Relaxed structures: I-42d CuAlTe2(110) on I-42d AgInSe2(110)

1 cell of CuAlTe2(110) on 1 of AgInSe2(110), with [1-11] along [1-11]; the film is strained by +1.8% and −1.5% in the plane and +0.4% along its normal. The learned potential PET-MAD placed the film on the substrate, for up to three pairs of terminations. DFT then relaxed up to 6 Å on each side of the interface, with the rest of the substrate held and the rest of the film rigid, and the same atoms of each slab alone.

The interface (11 Ag, 9 Al, 9 Cu, 11 In, 22 Se and 18 Te atoms), relaxed in r2SCAN+rVV10:
80
Lattice="7.312 0 0 -2.1758 6.9808 0 0 0 56" pbc="T T F"
Se 2.698 6.185 7.16
Se 0.02 2.693 7.709
In 6.842 0.235 8.29
Ag 2.326 3.939 8.334
Ag 1.826 6.789 9.538
In -1.106 3.61 9.841
Se -0.856 6.192 9.833
Se 3.831 2.529 9.915
Ag 7.294 0.004 11.988
Se 0.095 2.654 11.963
In 2.56 3.462 11.985
Se 2.64 6.073 11.978
In 3.656 0 14.149
Se 3.74 2.599 14.126
Ag -1.088 3.49 14.149
Se -0.976 6.127 14.172
In 0 0 16.316
Se 0.085 2.599 16.338
Ag 2.568 3.49 16.316
Se 2.68 6.127 16.293
Ag 3.656 0 18.482
Se 3.768 2.636 18.505
In -1.088 3.49 18.482
Se -1.003 6.09 18.459
Ag 0 0 20.649
Se 0.112 2.636 20.626
In 2.568 3.49 20.649
Se 2.653 6.09 20.672
In 3.656 0 22.816
Se 3.74 2.599 22.793
Ag -1.088 3.49 22.816
Se -0.976 6.127 22.838
Ag 2.528 3.543 24.918
In 7.302 0.014 24.963
Se 0.065 2.611 25.021
Se 2.661 6.168 24.975
Se 3.727 2.687 27.112
Se -1.002 6.107 27.087
Ag 3.649 0.058 27.188
In 6.191 3.51 27.155
Ag -0.002 0.029 29.27
Se 0.071 2.662 29.316
In 2.552 3.487 29.286
Se 2.636 6.104 29.362
Cu -0.938 3.362 31.384
Te -0.841 5.949 31.431
Al 1.627 6.86 31.385
Te 3.948 2.509 31.493
Te 0.276 2.524 33.491
Cu 2.716 3.369 33.567
Te 2.803 5.954 33.557
Al -2.031 6.867 33.567
Te 3.891 2.46 35.652
Al -0.942 3.378 35.669
Te -0.81 6.016 35.722
Cu 1.633 6.856 35.662
Te 0.228 2.467 37.841
Al 2.706 3.38 37.805
Te 2.839 6.016 37.771
Cu -2.036 6.87 37.803
Cu -0.947 3.38 39.94
Te -0.861 5.959 39.906
Al 1.618 6.87 39.941
Te 3.929 2.526 39.975
Te 0.271 2.525 42.041
Cu 2.708 3.38 42.073
Te 2.796 5.958 42.111
Al -2.038 6.87 42.076
Te 3.867 2.482 44.173
Al -0.961 3.345 44.201
Te -0.799 5.982 44.237
Cu 1.64 6.874 44.251
Te 0.242 2.441 46.335
Al 2.686 3.448 46.343
Te 2.965 6.056 46.309
Cu -1.667 6.811 46.539
Al 3.197 0.058 47.734
Cu 5.949 3.683 47.842
Te 3.746 2.502 48.519
Te -0.967 5.961 48.845

The strained slab of I-42d CuAlTe2(110) alone (9 Al, 9 Cu and 18 Te atoms), relaxed in r2SCAN+rVV10:
36
Lattice="7.312 0 0 -2.1758 6.9808 0 0 0 32" pbc="T T F"
Te 3.908 2.644 7.095
Te -0.891 6.131 7.427
Cu 5.976 3.679 8.075
Al 3.446 0.428 8.214
Cu 2.864 3.068 9.386
Te 0.298 2.521 9.603
Te 2.783 5.837 9.63
Al -2.109 6.867 9.6
Te 3.908 2.467 11.693
Al -0.928 3.406 11.742
Cu 1.621 6.846 11.698
Te -0.84 6.043 11.765
Te 2.833 6.021 13.83
Te 0.221 2.473 13.899
Al 2.7 3.385 13.864
Cu -2.042 6.875 13.861
Te 3.923 2.531 16.033
Cu -0.953 3.385 15.998
Te -0.867 5.964 15.964
Al 1.612 6.876 15.999
Te 0.265 2.531 18.1
Cu 2.702 3.385 18.131
Al -2.044 6.875 18.134
Te 2.789 5.963 18.17
Te 3.861 2.487 20.232
Al -0.967 3.35 20.259
Te -0.805 5.987 20.296
Cu 1.634 6.88 20.309
Te 0.236 2.446 22.393
Al 2.68 3.453 22.401
Te 2.959 6.062 22.367
Cu -1.673 6.816 22.597
Al 3.191 0.063 23.793
Cu 5.943 3.688 23.9
Te 3.74 2.507 24.578
Te -0.973 5.966 24.904
